Relaxed structures: P-3m1 HfS2(0001) on Fm-3m K2SnCl6(111)

4 cells of HfS2(0001) on 1 of K2SnCl6(111), with [2-1-10] along [10-1]; the film is strained by −3.8% and −3.8% in the plane and +3.7% along its normal. The learned potential PET-MAD placed the film on the substrate, for up to three pairs of terminations. DFT then relaxed up to 6 Å on each side of the interface, with the rest of the substrate held and the rest of the film rigid, and the same atoms of each slab alone.

The interface (24 Cl, 16 Hf, 8 K, 32 S and 4 Sn atoms), relaxed in r2SCAN+rVV10:
84
Lattice="6.9867 0 0 -3.4934 6.0507 0 0 0 57.6" pbc="T T F"
Cl 1.737 1.013 6.745
Cl 3.498 4.041 6.74
Cl 5.242 1 6.753
K 0 4.032 7.062
Sn -3.492 6.048 8.108
Cl -0.003 1.97 9.568
K 3.493 2.018 9.615
Cl -1.781 5.066 9.566
Cl 1.79 5.059 9.565
K 0 0 12.436
Cl 3.493 0.028 12.456
Cl 1.77 3.012 12.456
Cl 5.216 3.012 12.456
Sn 3.493 2.017 13.862
Cl 1.77 1.022 15.269
Cl 5.216 1.022 15.269
K 0 4.034 15.289
Cl 3.493 4.006 15.269
K 3.493 2.017 18.141
Cl 0 2.044 18.16
Cl -1.723 5.029 18.16
Cl 1.723 5.029 18.16
Sn 0 4.034 19.567
K 0 0 20.993
Cl -1.723 3.039 20.974
Cl 1.723 3.039 20.974
Cl 0 6.023 20.974
K -0.005 4.039 23.847
Cl 1.766 0.888 23.875
Cl 5.332 1.101 23.881
Cl 3.364 4.082 23.879
Sn -0.004 0.008 25.32
K 3.485 2.028 26.466
Cl 0.135 2.025 26.672
Cl -1.818 4.935 26.674
Cl 1.678 5.17 26.677
S -0.005 0.027 29.732
S 3.486 0.032 29.716
S -1.756 3.048 29.716
S 1.747 3.051 29.716
Hf 1.738 1.034 31.223
Hf 5.237 1.033 31.223
Hf -0.005 4.061 31.203
Hf 3.489 4.064 31.223
S 3.488 2.044 32.721
S -0.006 2.053 32.713
S -1.745 5.065 32.713
S 1.734 5.065 32.713
S -0.006 0.026 35.683
S 3.488 0.026 35.683
S -1.752 3.052 35.683
S 1.741 3.052 35.683
Hf 1.741 1.034 37.184
Hf 5.235 1.034 37.184
Hf -0.006 4.06 37.184
Hf 3.488 4.06 37.184
S -0.006 2.044 38.685
S 3.487 2.044 38.685
S -1.753 5.069 38.685
S 1.74 5.069 38.685
S -0.006 0.026 41.785
S 3.488 0.026 41.785
S -1.752 3.052 41.785
S 1.741 3.052 41.785
Hf 1.741 1.034 43.285
Hf 5.235 1.034 43.285
Hf -0.006 4.06 43.285
Hf 3.488 4.06 43.285
S -0.006 2.044 44.787
S 3.487 2.044 44.787
S -1.753 5.069 44.787
S 1.74 5.069 44.787
S 0.003 0.023 47.803
S 3.497 0.023 47.803
S -1.744 3.049 47.803
S 1.75 3.049 47.803
Hf 1.748 1.024 49.299
Hf 5.241 1.024 49.299
Hf 0.001 4.049 49.299
Hf 3.495 4.049 49.299
S 0.004 2.039 50.8
S 3.498 2.039 50.8
S -1.743 5.064 50.8
S 1.751 5.064 50.8

The strained slab of P-3m1 HfS2(0001) alone (16 Hf and 32 S atoms), relaxed in r2SCAN+rVV10:
48
Lattice="6.9867 0 0 -3.4934 6.0507 0 0 0 34.56" pbc="T T F"
S -0.005 0.031 6.703
S 3.487 0.032 6.701
S -1.753 3.058 6.701
S 1.741 3.056 6.701
Hf 1.743 1.04 8.206
Hf 5.237 1.039 8.199
Hf -0.002 4.064 8.2
Hf 3.49 4.065 8.204
S -0.007 2.05 9.698
S 3.488 2.049 9.698
S -1.753 5.074 9.699
S 1.74 5.075 9.698
S -0.007 0.028 12.742
S 3.486 0.028 12.742
S -1.754 3.053 12.742
S 1.74 3.053 12.742
Hf 1.74 1.036 14.243
Hf 5.233 1.036 14.243
Hf -0.007 4.061 14.243
Hf 3.487 4.061 14.243
S -0.008 2.045 15.744
S 3.486 2.045 15.744
S -1.754 5.07 15.744
S 1.739 5.07 15.744
S -0.007 0.028 18.843
S 3.486 0.028 18.843
S -1.754 3.053 18.843
S 1.74 3.053 18.843
Hf 1.74 1.036 20.344
Hf 5.233 1.036 20.344
Hf -0.007 4.061 20.344
Hf 3.487 4.061 20.344
S -0.008 2.045 21.845
S 3.486 2.045 21.845
S -1.754 5.07 21.845
S 1.739 5.07 21.845
S 0.002 0.024 24.862
S 3.495 0.024 24.862
S -1.745 3.05 24.862
S 1.749 3.05 24.862
Hf 1.747 1.025 26.358
Hf 5.24 1.025 26.358
Hf 0 4.05 26.358
Hf 3.493 4.05 26.358
S 0.003 2.04 27.859
S 3.496 2.04 27.859
S -1.744 5.066 27.859
S 1.75 5.066 27.859
